Relaxed structures: R-3c LaAlO3(10-14) on P41212 MgAs4(103)

3 cells of LaAlO3(10-14) on 1 of MgAs4(103), with [1-210] along [010]; the film is strained by +0.9% and −0.1% in the plane and +0.0% along its normal. The learned potential PET-MAD placed the film on the substrate, for up to three pairs of terminations. DFT then relaxed up to 6 Å on each side of the interface, with the rest of the substrate held and the rest of the film rigid, and the same atoms of each slab alone.

The interface (42 Al, 96 As, 42 La, 24 Mg and 126 O atoms), relaxed in r2SCAN+rVV10:
330
Lattice="5.4005 0 0 0 22.6622 0 0 0 56" pbc="T T F"
As 2.782 16.488 7.506
As 3.075 12.935 7.781
As 4.81 11.225 7.924
As 4.472 14.957 7.884
As 3.591 18.64 7.888
As 3.206 22.645 7.906
As 2.389 2.162 8.39
As 2.865 6.36 8.408
Mg 3.621 8.895 8.734
Mg 1.749 20.587 8.964
As 0.123 18.441 9.274
Mg 4.145 4.204 9.373
As 5.04 22.511 9.537
Mg 0.949 15.83 9.663
As 0.529 2.094 9.869
As 1.105 6.03 9.976
As 2.076 13.365 9.97
As 0.266 11.731 10.131
As 1.655 9.722 10.335
As 5.314 8.077 10.529
As 2.676 20.332 11.384
As 4.528 18.8 11.509
As 3.059 16.806 11.586
As 3.682 22.507 11.608
As 4.817 15.145 11.748
As 3.204 3.825 11.801
Mg 3.723 12.685 12.044
As 2.324 6.035 12.169
As 2.822 10.158 12.407
Mg 1.604 1.761 12.472
Mg 4.334 7.981 13.032
As 0.124 22.25 13.135
As 5.04 3.716 13.359
Mg 1.066 19.718 13.429
As 0.538 5.922 13.789
As 2.162 17.253 13.789
As 0.946 9.928 13.893
As 0.361 15.625 13.924
As 1.754 13.585 14.016
As 5.277 12.079 14.271
As 2.577 1.518 15.023
As 4.455 0.012 15.277
As 3.646 3.669 15.4
As 3.061 20.635 15.37
As 3.238 7.676 15.504
As 4.862 19.007 15.504
As 2.34 9.882 15.935
Mg 3.766 16.542 15.864
As 2.824 14.01 16.158
Mg 1.634 5.617 16.261
Mg 4.334 11.842 16.808
As 0.124 3.448 16.911
As 5.04 7.577 17.135
Mg 1.066 0.917 17.205
As 0.538 9.783 17.565
As 2.162 21.114 17.566
As 0.946 13.789 17.669
As 0.361 19.486 17.7
As 1.754 17.446 17.792
As 5.277 15.94 18.047
As 2.577 5.379 18.799
As 3.061 1.833 19.146
As 4.455 3.873 19.053
As 3.646 7.53 19.176
As 4.862 0.206 19.28
As 3.238 11.536 19.281
Mg 3.766 20.403 19.64
As 2.34 13.742 19.711
As 2.824 17.871 19.934
Mg 1.634 9.478 20.037
Mg 4.334 15.703 20.584
As 0.124 7.309 20.687
As 5.04 11.438 20.911
Mg 1.066 4.777 20.981
As 2.162 2.313 21.342
As 0.538 13.644 21.341
As 0.946 17.65 21.446
As 0.361 0.685 21.476
As 1.754 21.307 21.569
As 5.277 19.801 21.823
As 2.577 9.24 22.575
As 4.455 7.734 22.829
As 3.061 5.694 22.922
As 3.646 11.391 22.952
As 4.862 4.067 23.056
As 3.238 15.397 23.057
Mg 3.766 1.602 23.416
As 2.34 17.603 23.487
As 2.824 21.732 23.71
Mg 1.634 13.339 23.814
As 0.148 11.172 24.447
Mg 4.338 19.504 24.405
Mg 0.999 8.644 24.679
As 5.1 15.357 24.696
As 2.101 6.17 25.091
As 0.362 4.481 25.209
As 0.649 17.5 25.221
As 0.983 21.449 25.269
As 5.303 0.943 25.429
As 1.757 2.476 25.416
As 2.775 13.195 26.308
As 3.091 9.691 26.582
As 4.596 11.64 26.636
As 4.699 7.896 26.687
As 3.82 15.35 26.832
Mg 3.744 5.18 26.884
As 3.196 19.221 26.947
As 2.271 21.435 27.405
As 2.501 2.768 27.72
Mg 4.212 0.72 27.771
Mg 1.771 17.33 28.281
As 5.036 19.102 28.519
As 1.87 6.264 28.635
As 1.859 10.248 28.641
Mg 1.742 13.239 28.633
As 0.024 15.161 28.663
As 0.335 8.293 28.816
As 0.293 21.357 28.936
As 0.438 2.622 28.984
As 5.247 5.044 28.987
O 2.7 9.856 30.249
O 2.526 17.309 30.156
O 2.591 6.145 30.297
O 2.649 13.436 30.348
O 3.08 2.293 30.523
O 2.982 21.169 30.516
La 3.803 15.555 31.259
La 4.022 0.352 31.419
O 0.958 11.648 31.404
La 3.906 19.313 31.359
Al 1.471 2.271 31.469
La 3.904 7.896 31.541
La 3.917 11.765 31.523
Al 1.364 17.406 31.54
O 1.171 19.258 31.533
Al 1.403 21.166 31.457
O 1.321 0.407 31.575
La 3.982 4.046 31.568
Al 1.335 6.009 31.642
O 1.304 7.975 31.604
Al 1.336 9.83 31.623
Al 1.317 13.586 31.597
O 1.347 15.432 31.618
O 1.302 4.181 31.694
O 5.123 13.636 32.558
O 5.246 17.259 32.629
O 5.273 2.257 32.745
O 5.23 6.157 32.687
O 5.238 9.736 32.709
O 5.222 21.186 32.657
O 2.598 6.075 32.932
O 2.621 9.966 32.85
O 2.6 17.436 32.85
O 2.547 2.311 33.003
O 2.471 13.382 32.983
O 2.478 21.09 33.033
La 1.276 0.36 34.1
Al 3.957 13.61 34.141
O 3.828 15.454 34.128
La 1.252 15.557 34.133
Al 3.948 17.372 34.116
La 1.25 19.306 34.129
Al 3.983 21.134 34.149
O 3.913 0.365 34.185
Al 3.972 2.235 34.177
La 1.281 4.059 34.188
O 4.093 4.178 34.176
Al 3.981 6.041 34.181
La 1.266 7.911 34.2
O 3.867 7.961 34.152
Al 3.964 9.834 34.164
La 1.241 11.715 34.246
O 4.141 11.706 34.157
O 4.117 19.238 34.168
O 0.005 6.167 35.407
O 0.031 13.679 35.36
O 0.036 21.217 35.392
O 5.33 2.202 35.501
O 2.646 2.371 35.529
O 5.306 9.726 35.505
O 2.59 9.92 35.46
O 5.298 17.232 35.477
O 2.588 17.436 35.457
O 2.705 5.985 35.578
O 2.728 13.465 35.597
O 2.751 21.046 35.622
O 1.425 0.37 36.829
La 3.974 0.369 36.829
Al 1.277 2.258 36.829
O 1.128 4.147 36.828
La 3.98 4.146 36.829
Al 1.277 6.035 36.829
O 1.425 7.924 36.829
La 3.974 7.923 36.829
Al 1.277 9.812 36.829
O 1.128 11.701 36.828
La 3.98 11.7 36.829
Al 1.277 13.589 36.829
O 1.425 15.478 36.829
La 3.974 15.477 36.829
Al 1.277 17.366 36.829
O 1.128 19.255 36.828
La 3.98 19.255 36.829
Al 1.277 21.143 36.829
O 2.704 2.355 38.087
O 5.249 6.132 38.087
O 2.704 9.909 38.087
O 5.249 13.686 38.087
O 2.704 17.463 38.087
O 5.249 21.24 38.087
O 0.005 2.155 38.241
O 2.549 5.932 38.242
O 0.005 9.709 38.241
O 2.549 13.486 38.242
O 0.005 17.263 38.241
O 2.549 21.04 38.242
La 1.28 0.362 39.498
O 3.829 0.363 39.498
Al 3.977 2.251 39.498
La 1.274 4.139 39.498
O 4.125 4.14 39.498
Al 3.977 6.028 39.498
La 1.28 7.916 39.498
O 3.829 7.917 39.498
Al 3.977 9.805 39.498
La 1.274 11.693 39.498
O 4.125 11.694 39.498
Al 3.977 13.582 39.498
La 1.28 15.47 39.498
O 3.829 15.471 39.498
Al 3.977 17.359 39.498
La 1.274 19.247 39.498
O 4.125 19.248 39.498
Al 3.977 21.136 39.498
O 2.549 2.347 40.756
O 0.004 6.125 40.757
O 2.549 9.902 40.756
O 0.004 13.679 40.757
O 2.549 17.456 40.756
O 0.004 21.233 40.757
O 5.249 2.147 40.911
O 2.705 5.925 40.91
O 5.249 9.701 40.911
O 2.705 13.479 40.91
O 5.249 17.256 40.911
O 2.705 21.033 40.91
O 1.425 0.355 42.168
La 3.974 0.355 42.167
Al 1.277 2.244 42.168
O 1.128 4.133 42.167
La 3.98 4.132 42.168
Al 1.277 6.021 42.168
O 1.425 7.91 42.168
La 3.974 7.909 42.167
Al 1.277 9.798 42.168
O 1.128 11.687 42.167
La 3.98 11.686 42.168
Al 1.277 13.575 42.168
O 1.425 15.464 42.168
La 3.974 15.463 42.167
Al 1.277 17.352 42.168
O 1.128 19.241 42.167
La 3.98 19.24 42.168
Al 1.277 21.129 42.168
O 2.744 2.329 43.375
O 2.744 9.883 43.375
O 2.744 17.437 43.375
O 2.624 5.934 43.488
O 5.318 6.115 43.495
O 2.624 13.488 43.488
O 5.318 13.669 43.495
O 2.624 21.042 43.488
O 5.318 21.223 43.495
O 0.028 2.147 43.604
O 0.028 9.701 43.604
O 0.028 17.255 43.604
La 1.249 0.329 44.843
Al 3.984 2.244 44.839
La 1.242 4.143 44.796
O 4.116 4.128 44.82
Al 3.97 6.016 44.838
La 1.249 7.883 44.843
Al 3.984 9.798 44.839
La 1.242 11.697 44.796
O 4.116 11.682 44.82
Al 3.97 13.57 44.838
La 1.249 15.438 44.843
Al 3.984 17.352 44.839
O 4.116 19.236 44.82
La 1.242 19.251 44.796
Al 3.97 21.124 44.838
O 3.881 0.355 44.86
O 3.881 7.909 44.86
O 3.881 15.463 44.86
O 2.488 2.329 45.956
O 2.554 5.929 46.027
O 2.488 9.883 45.956
O 2.554 13.483 46.027
O 2.488 17.437 45.956
O 2.554 21.037 46.027
O 5.302 6.064 46.277
O 5.302 13.618 46.277
O 5.302 21.172 46.277
O 5.242 2.195 46.36
O 5.242 9.749 46.36
O 5.242 17.303 46.36
Al 1.432 2.256 47.428
Al 1.432 9.81 47.428
Al 1.432 17.364 47.428
La 3.924 4.128 47.537
Al 1.455 5.999 47.452
La 3.924 11.682 47.537
Al 1.455 13.553 47.452
La 3.924 19.236 47.537
Al 1.455 21.107 47.452
O 1.227 0.344 47.563
La 3.892 0.344 47.572
O 1.086 4.137 47.629
O 1.227 7.898 47.563
La 3.892 7.898 47.572
O 1.086 11.691 47.629
O 1.227 15.452 47.563
La 3.892 15.452 47.572
O 1.086 19.245 47.629
O 2.936 2.254 48.49
O 2.953 6.002 48.538
O 2.936 9.808 48.49
O 2.953 13.556 48.538
O 2.936 17.362 48.49
O 2.953 21.11 48.538

The strained slab of R-3c LaAlO3(10-14) alone (42 Al, 42 La and 126 O atoms), relaxed in r2SCAN+rVV10:
210
Lattice="5.4005 0 0 0 22.6622 0 0 0 32" pbc="T T F"
O 2.96 2.277 6.956
O 2.947 6.028 7.007
O 2.96 9.831 6.957
O 2.947 13.581 7.006
O 2.96 17.386 6.956
O 2.947 21.136 7.007
O 1.232 0.383 7.925
La 3.928 0.381 7.894
O 1.104 4.145 7.874
La 3.95 4.148 7.936
O 1.232 7.936 7.925
La 3.927 7.935 7.894
O 1.103 11.699 7.874
La 3.95 11.702 7.936
O 1.233 15.491 7.927
La 3.926 15.489 7.894
O 1.104 19.254 7.873
La 3.95 19.257 7.936
Al 1.474 2.28 8.04
Al 1.474 9.834 8.04
Al 1.474 17.389 8.04
Al 1.453 6.026 8.063
Al 1.453 13.579 8.064
Al 1.453 21.134 8.063
O 5.253 6.087 9.123
O 5.253 13.642 9.122
O 5.253 21.196 9.123
O 5.31 2.217 9.197
O 5.31 9.77 9.197
O 5.309 17.325 9.196
O 2.562 2.351 9.466
O 2.496 5.958 9.539
O 2.562 9.906 9.466
O 2.496 13.511 9.539
O 2.562 17.462 9.466
O 2.496 21.066 9.539
La 1.262 0.392 10.644
O 3.896 0.372 10.627
La 1.262 7.946 10.644
O 3.896 7.926 10.627
La 1.262 15.5 10.643
O 3.895 15.48 10.626
Al 3.98 2.265 10.653
La 1.257 4.139 10.692
O 4.13 4.153 10.661
Al 3.996 6.038 10.652
Al 3.981 9.819 10.653
La 1.257 11.693 10.692
O 4.131 11.707 10.661
Al 3.996 13.592 10.652
Al 3.98 17.373 10.653
La 1.257 19.248 10.692
O 4.131 19.261 10.661
Al 3.996 21.146 10.652
O 0.046 6.136 11.881
O 0.046 13.69 11.881
O 0.046 21.244 11.882
O 5.334 2.164 11.99
O 2.639 2.352 12.005
O 5.334 9.717 11.99
O 2.64 9.906 12.005
O 5.335 17.271 11.989
O 2.64 17.46 12.005
O 2.761 5.95 12.118
O 2.761 13.504 12.118
O 2.76 21.058 12.118
O 1.438 0.371 13.331
La 3.986 0.37 13.33
Al 1.29 2.259 13.331
O 1.141 4.148 13.33
La 3.993 4.147 13.331
Al 1.289 6.036 13.331
O 1.438 7.925 13.331
La 3.986 7.924 13.33
Al 1.29 9.813 13.331
O 1.141 11.702 13.33
La 3.993 11.701 13.331
Al 1.289 13.59 13.331
O 1.438 15.479 13.331
La 3.986 15.478 13.33
Al 1.29 17.367 13.331
O 1.141 19.256 13.33
La 3.993 19.255 13.331
Al 1.289 21.144 13.331
O 2.717 2.356 14.589
O 5.262 6.132 14.589
O 2.717 9.91 14.589
O 5.262 13.687 14.589
O 2.717 17.464 14.589
O 5.262 21.241 14.589
O 0.018 2.156 14.742
O 2.561 5.932 14.743
O 0.018 9.71 14.742
O 2.561 13.487 14.743
O 0.018 17.264 14.742
O 2.561 21.041 14.743
La 1.292 0.363 16
O 3.841 0.363 15.999
Al 3.989 2.252 16
La 1.286 4.14 16
O 4.138 4.14 16
Al 3.99 6.029 16
La 1.292 7.917 16
O 3.841 7.918 15.999
Al 3.989 9.806 16
La 1.286 11.694 16
O 4.138 11.694 16
Al 3.99 13.583 16
La 1.292 15.471 16
O 3.841 15.472 15.999
Al 3.989 17.36 16
La 1.286 19.248 16
O 4.138 19.248 16
Al 3.99 21.137 16
O 2.561 2.348 17.258
O 0.017 6.125 17.258
O 2.561 9.902 17.258
O 0.017 13.68 17.258
O 2.561 17.456 17.258
O 0.017 21.234 17.258
O 5.261 2.148 17.412
O 2.718 5.926 17.412
O 5.261 9.702 17.412
O 2.718 13.48 17.412
O 5.261 17.256 17.412
O 2.718 21.034 17.412
O 1.438 0.356 18.669
La 3.986 0.356 18.669
Al 1.29 2.245 18.669
O 1.141 4.133 18.669
La 3.993 4.133 18.669
Al 1.289 6.021 18.669
O 1.438 7.91 18.669
La 3.986 7.91 18.669
Al 1.29 9.799 18.669
O 1.141 11.687 18.669
La 3.993 11.687 18.669
Al 1.289 13.575 18.669
O 1.438 15.464 18.669
La 3.986 15.464 18.669
Al 1.29 17.353 18.669
O 1.141 19.241 18.669
La 3.993 19.241 18.669
Al 1.289 21.13 18.669
O 2.757 2.33 19.876
O 2.757 9.884 19.876
O 2.757 17.438 19.876
O 2.636 5.935 19.989
O 5.33 6.116 19.997
O 2.636 13.489 19.989
O 5.33 13.67 19.997
O 2.636 21.043 19.989
O 5.33 21.224 19.997
O 0.041 2.148 20.105
O 0.041 9.702 20.105
O 0.041 17.256 20.105
La 1.261 0.33 21.344
Al 3.996 2.244 21.34
La 1.255 4.143 21.298
O 4.128 4.129 21.322
Al 3.983 6.016 21.339
La 1.261 7.884 21.344
Al 3.996 9.799 21.34
La 1.255 11.697 21.298
O 4.128 11.683 21.322
Al 3.983 13.57 21.339
La 1.261 15.438 21.344
Al 3.996 17.353 21.34
O 4.128 19.237 21.322
La 1.255 19.252 21.298
Al 3.983 21.125 21.339
O 3.893 0.356 21.361
O 3.893 7.91 21.361
O 3.893 15.464 21.361
O 2.5 2.329 22.457
O 2.566 5.929 22.528
O 2.5 9.883 22.457
O 2.566 13.483 22.528
O 2.5 17.438 22.457
O 2.566 21.038 22.528
O 5.315 6.065 22.778
O 5.315 13.619 22.778
O 5.315 21.173 22.778
O 5.254 2.196 22.861
O 5.254 9.75 22.861
O 5.254 17.304 22.861
Al 1.445 2.257 23.929
Al 1.445 9.811 23.929
Al 1.445 17.365 23.929
La 3.936 4.129 24.038
Al 1.467 6 23.954
La 3.936 11.683 24.038
Al 1.467 13.554 23.954
La 3.936 19.237 24.038
Al 1.467 21.108 23.954
O 1.24 0.345 24.065
La 3.904 0.345 24.074
O 1.098 4.137 24.131
O 1.24 7.899 24.065
La 3.904 7.899 24.074
O 1.098 11.691 24.131
O 1.24 15.453 24.065
La 3.904 15.453 24.074
O 1.098 19.245 24.131
O 2.948 2.255 24.992
O 2.965 6.003 25.039
O 2.948 9.809 24.992
O 2.965 13.557 25.039
O 2.948 17.363 24.992
O 2.965 21.111 25.039

The interface (42 Al, 96 As, 42 La, 24 Mg and 126 O atoms), relaxed in r2SCAN+rVV10:
330
Lattice="5.4005 0 0 0 22.6622 0 0 0 56" pbc="T T F"
As 2.782 16.488 7.474
As 3.075 12.935 7.75
As 4.81 11.225 7.893
As 4.472 14.957 7.853
As 3.591 18.64 7.856
As 3.206 22.645 7.875
As 2.389 2.162 8.359
As 2.865 6.36 8.377
Mg 3.621 8.895 8.703
Mg 1.749 20.587 8.933
As 0.123 18.441 9.243
Mg 4.145 4.204 9.342
As 5.04 22.511 9.505
Mg 0.949 15.83 9.632
As 0.529 2.094 9.838
As 1.105 6.03 9.945
As 2.076 13.365 9.939
As 0.266 11.731 10.1
As 1.655 9.722 10.303
As 5.314 8.077 10.498
As 2.676 20.332 11.353
As 4.528 18.8 11.477
As 3.059 16.806 11.555
As 3.682 22.507 11.577
As 4.817 15.145 11.717
As 3.204 3.825 11.77
Mg 3.723 12.685 12.013
As 2.324 6.035 12.138
Mg 1.604 1.761 12.441
As 2.822 10.158 12.375
Mg 4.334 7.981 13.001
As 0.124 22.25 13.104
As 5.04 3.716 13.328
Mg 1.066 19.718 13.398
As 0.538 5.922 13.758
As 2.162 17.253 13.758
As 0.946 9.928 13.862
As 0.361 15.625 13.893
As 1.754 13.585 13.985
As 5.277 12.079 14.239
As 2.577 1.518 14.992
As 4.455 0.012 15.246
As 3.061 20.635 15.338
As 3.646 3.669 15.369
As 3.238 7.676 15.473
As 4.862 19.007 15.473
Mg 3.766 16.542 15.833
As 2.34 9.882 15.904
As 2.824 14.01 16.127
Mg 1.634 5.617 16.23
Mg 4.334 11.842 16.777
As 0.124 3.448 16.88
As 5.04 7.577 17.104
Mg 1.066 0.917 17.174
As 0.538 9.783 17.534
As 2.162 21.114 17.534
As 0.946 13.789 17.638
As 0.361 19.486 17.669
As 1.754 17.446 17.761
As 5.277 15.94 18.016
As 2.577 5.379 18.768
As 4.455 3.873 19.022
As 3.061 1.833 19.114
As 3.646 7.53 19.145
As 4.862 0.206 19.249
As 3.238 11.536 19.249
Mg 3.766 20.403 19.609
As 2.34 13.742 19.68
As 2.824 17.871 19.903
Mg 1.634 9.478 20.006
Mg 4.334 15.703 20.553
As 0.124 7.309 20.656
As 5.04 11.438 20.88
Mg 1.066 4.777 20.95
As 2.162 2.313 21.31
As 0.538 13.644 21.31
As 0.361 0.685 21.445
As 0.946 17.65 21.414
As 1.754 21.307 21.537
As 5.277 19.801 21.792
As 2.577 9.24 22.544
As 4.455 7.734 22.798
As 3.061 5.694 22.891
As 3.646 11.391 22.921
As 4.862 4.067 23.025
As 3.238 15.397 23.026
Mg 3.766 1.602 23.385
As 2.34 17.603 23.456
As 2.824 21.732 23.679
Mg 1.634 13.339 23.782
Mg 4.344 19.6 24.293
As 0.1 11.217 24.456
Mg 1.079 8.735 24.7
As 5.016 15.289 24.669
As 2.11 6.212 25.027
As 0.477 17.509 25.045
As 1.78 2.42 25.217
As 0.428 4.496 25.164
As 0.95 21.49 25.282
As 5.305 0.991 25.709
As 2.613 13.103 26.305
As 4.8 7.993 26.584
As 4.498 11.633 26.641
As 3.016 9.656 26.721
Mg 3.895 5.492 26.84
As 3.708 15.206 26.785
As 3.082 3.008 27.194
Mg 1.464 16.727 27.37
As 2.79 19.135 27.36
As 2.11 21.479 27.534
As 4.949 19.217 28.17
Mg 4.92 1.597 28.503
As 1.887 6.379 28.647
As 5.289 14.991 28.587
Mg 1.509 12.881 28.679
As 0.309 8.283 28.784
As 0.004 21.43 28.838
As 0.067 4.918 28.886
As 1.981 10.073 28.899
As 1.63 2.989 29.027
O 2.372 13.575 30.338
O 4.666 2.209 30.45
O 2.426 6.197 30.425
O 4.738 10.019 30.648
O 4.691 17.519 30.58
O 2.651 21.241 30.552
La 3.64 15.612 31.355
La 3.62 4.189 31.488
La 3.646 8.144 31.461
La 3.642 11.826 31.504
O 1.046 15.631 31.52
La 3.657 19.388 31.514
La 3.603 0.411 31.583
O 0.998 0.452 31.591
Al 0.777 2.311 31.613
Al 1.092 13.732 31.644
O 0.965 19.338 31.579
Al 1.124 21.224 31.572
O 0.851 4.22 31.736
Al 0.999 6.128 31.672
O 0.974 8.049 31.655
Al 0.803 9.958 31.694
O 0.876 11.852 31.654
Al 0.767 17.485 31.669
O 4.786 6.202 32.601
O 4.848 13.82 32.577
O 2.449 17.49 32.64
O 2.409 2.366 32.675
O 2.454 9.991 32.657
O 4.887 21.252 32.677
O 5.101 2.273 33.081
O 2.134 6.08 33.07
O 2.172 13.691 33.075
O 2.145 21.206 33.119
O 5.185 9.877 33.192
O 5.17 17.418 33.159
La 0.942 0.455 34.231
O 3.556 0.453 34.236
Al 3.64 2.346 34.223
La 0.925 4.22 34.239
O 3.726 4.241 34.183
Al 3.621 6.136 34.192
La 0.958 8.022 34.249
O 3.537 8.033 34.204
Al 3.66 9.924 34.237
O 3.744 11.83 34.188
Al 3.639 13.722 34.211
La 0.97 15.604 34.247
O 3.556 15.584 34.249
Al 3.65 17.457 34.223
O 3.723 19.347 34.228
La 0.938 19.373 34.242
Al 3.632 21.225 34.241
La 0.947 11.831 34.255
O 2.18 2.426 35.439
O 5.1 6.205 35.415
O 2.169 10.002 35.429
O 5.118 13.763 35.414
O 2.162 17.538 35.428
O 5.106 21.309 35.442
O 4.869 2.283 35.687
O 2.41 6.048 35.681
O 4.841 9.835 35.727
O 2.414 13.598 35.686
O 4.851 17.384 35.718
O 2.416 21.156 35.704
O 1.088 0.463 36.903
La 3.636 0.462 36.903
Al 0.939 2.351 36.903
O 0.791 4.24 36.902
La 3.642 4.239 36.903
Al 0.939 6.128 36.903
O 1.088 8.017 36.903
La 3.636 8.016 36.903
Al 0.939 9.905 36.903
O 0.791 11.794 36.902
La 3.642 11.793 36.903
Al 0.939 13.682 36.903
O 1.088 15.571 36.903
La 3.636 15.57 36.903
Al 0.939 17.459 36.903
O 0.791 19.348 36.902
La 3.642 19.347 36.903
Al 0.939 21.236 36.903
O 2.367 2.448 38.161
O 4.912 6.224 38.161
O 2.367 10.002 38.161
O 4.912 13.778 38.161
O 2.367 17.556 38.161
O 4.912 21.332 38.161
O 5.068 2.248 38.315
O 2.211 6.024 38.315
O 5.068 9.802 38.315
O 2.211 13.578 38.315
O 5.068 17.356 38.315
O 2.211 21.133 38.315
La 0.942 0.455 39.572
O 3.491 0.456 39.572
Al 3.639 2.344 39.572
La 0.936 4.232 39.572
O 3.788 4.232 39.572
Al 3.64 6.121 39.572
La 0.942 8.009 39.572
O 3.491 8.009 39.572
Al 3.639 9.898 39.572
La 0.936 11.786 39.572
O 3.788 11.786 39.572
Al 3.64 13.675 39.572
La 0.942 15.563 39.572
O 3.491 15.564 39.572
Al 3.639 17.452 39.572
La 0.936 19.34 39.572
O 3.788 19.34 39.572
Al 3.64 21.229 39.572
O 2.211 2.44 40.83
O 5.067 6.218 40.83
O 2.211 9.994 40.83
O 5.067 13.772 40.83
O 2.211 17.548 40.83
O 5.067 21.326 40.83
O 4.911 2.24 40.985
O 2.368 6.018 40.984
O 4.911 9.794 40.985
O 2.368 13.572 40.984
O 4.911 17.348 40.985
O 2.368 21.126 40.984
O 1.088 0.448 42.241
La 3.636 0.448 42.241
Al 0.939 2.337 42.242
O 0.791 4.225 42.241
La 3.642 4.225 42.242
Al 0.939 6.113 42.242
O 1.088 8.002 42.241
La 3.636 8.002 42.241
Al 0.939 9.891 42.242
O 0.791 11.779 42.241
La 3.642 11.779 42.242
Al 0.939 13.667 42.242
O 1.088 15.556 42.241
La 3.636 15.556 42.241
Al 0.939 17.445 42.242
O 0.791 19.333 42.241
La 3.642 19.333 42.242
Al 0.939 21.221 42.242
O 2.425 2.414 43.431
O 4.854 6.19 43.432
O 2.425 9.968 43.431
O 4.854 13.744 43.432
O 2.425 17.522 43.431
O 4.854 21.298 43.432
O 5.108 2.26 43.704
O 2.172 6.036 43.703
O 5.108 9.814 43.704
O 2.172 13.59 43.703
O 5.108 17.368 43.704
O 2.172 21.144 43.703
La 0.95 0.437 44.893
O 3.552 0.442 44.918
Al 3.64 2.331 44.913
La 0.928 4.215 44.892
O 3.728 4.218 44.92
Al 3.639 6.108 44.912
La 0.95 7.991 44.893
O 3.552 7.996 44.918
Al 3.64 9.885 44.913
La 0.928 11.769 44.892
O 3.728 11.772 44.92
Al 3.639 13.662 44.912
La 0.95 15.545 44.893
O 3.552 15.55 44.918
Al 3.64 17.439 44.913
La 0.928 19.323 44.892
O 3.728 19.326 44.92
Al 3.639 21.216 44.912
O 2.139 2.375 45.993
O 5.138 6.154 45.993
O 2.139 9.929 45.993
O 5.138 13.708 45.993
O 2.139 17.483 45.993
O 5.138 21.262 45.993
O 4.884 2.285 46.496
O 2.393 6.063 46.491
O 4.884 9.839 46.496
O 2.393 13.617 46.491
O 4.884 17.393 46.496
O 2.393 21.171 46.491
Al 1.157 2.328 47.503
Al 0.721 6.105 47.502
Al 1.157 9.882 47.503
Al 0.721 13.659 47.502
Al 1.157 17.436 47.503
Al 0.721 21.213 47.502
O 0.987 0.431 47.618
La 3.628 0.427 47.638
O 0.893 4.21 47.616
La 3.651 4.207 47.639
O 0.987 7.985 47.618
La 3.628 7.981 47.638
O 0.893 11.764 47.616
La 3.651 11.761 47.639
O 0.987 15.539 47.618
La 3.628 15.535 47.638
O 0.893 19.318 47.616
La 3.651 19.315 47.639
O 2.631 2.343 48.585
O 4.644 6.119 48.583
O 2.631 9.897 48.585
O 4.644 13.673 48.583
O 2.631 17.451 48.585
O 4.644 21.227 48.583
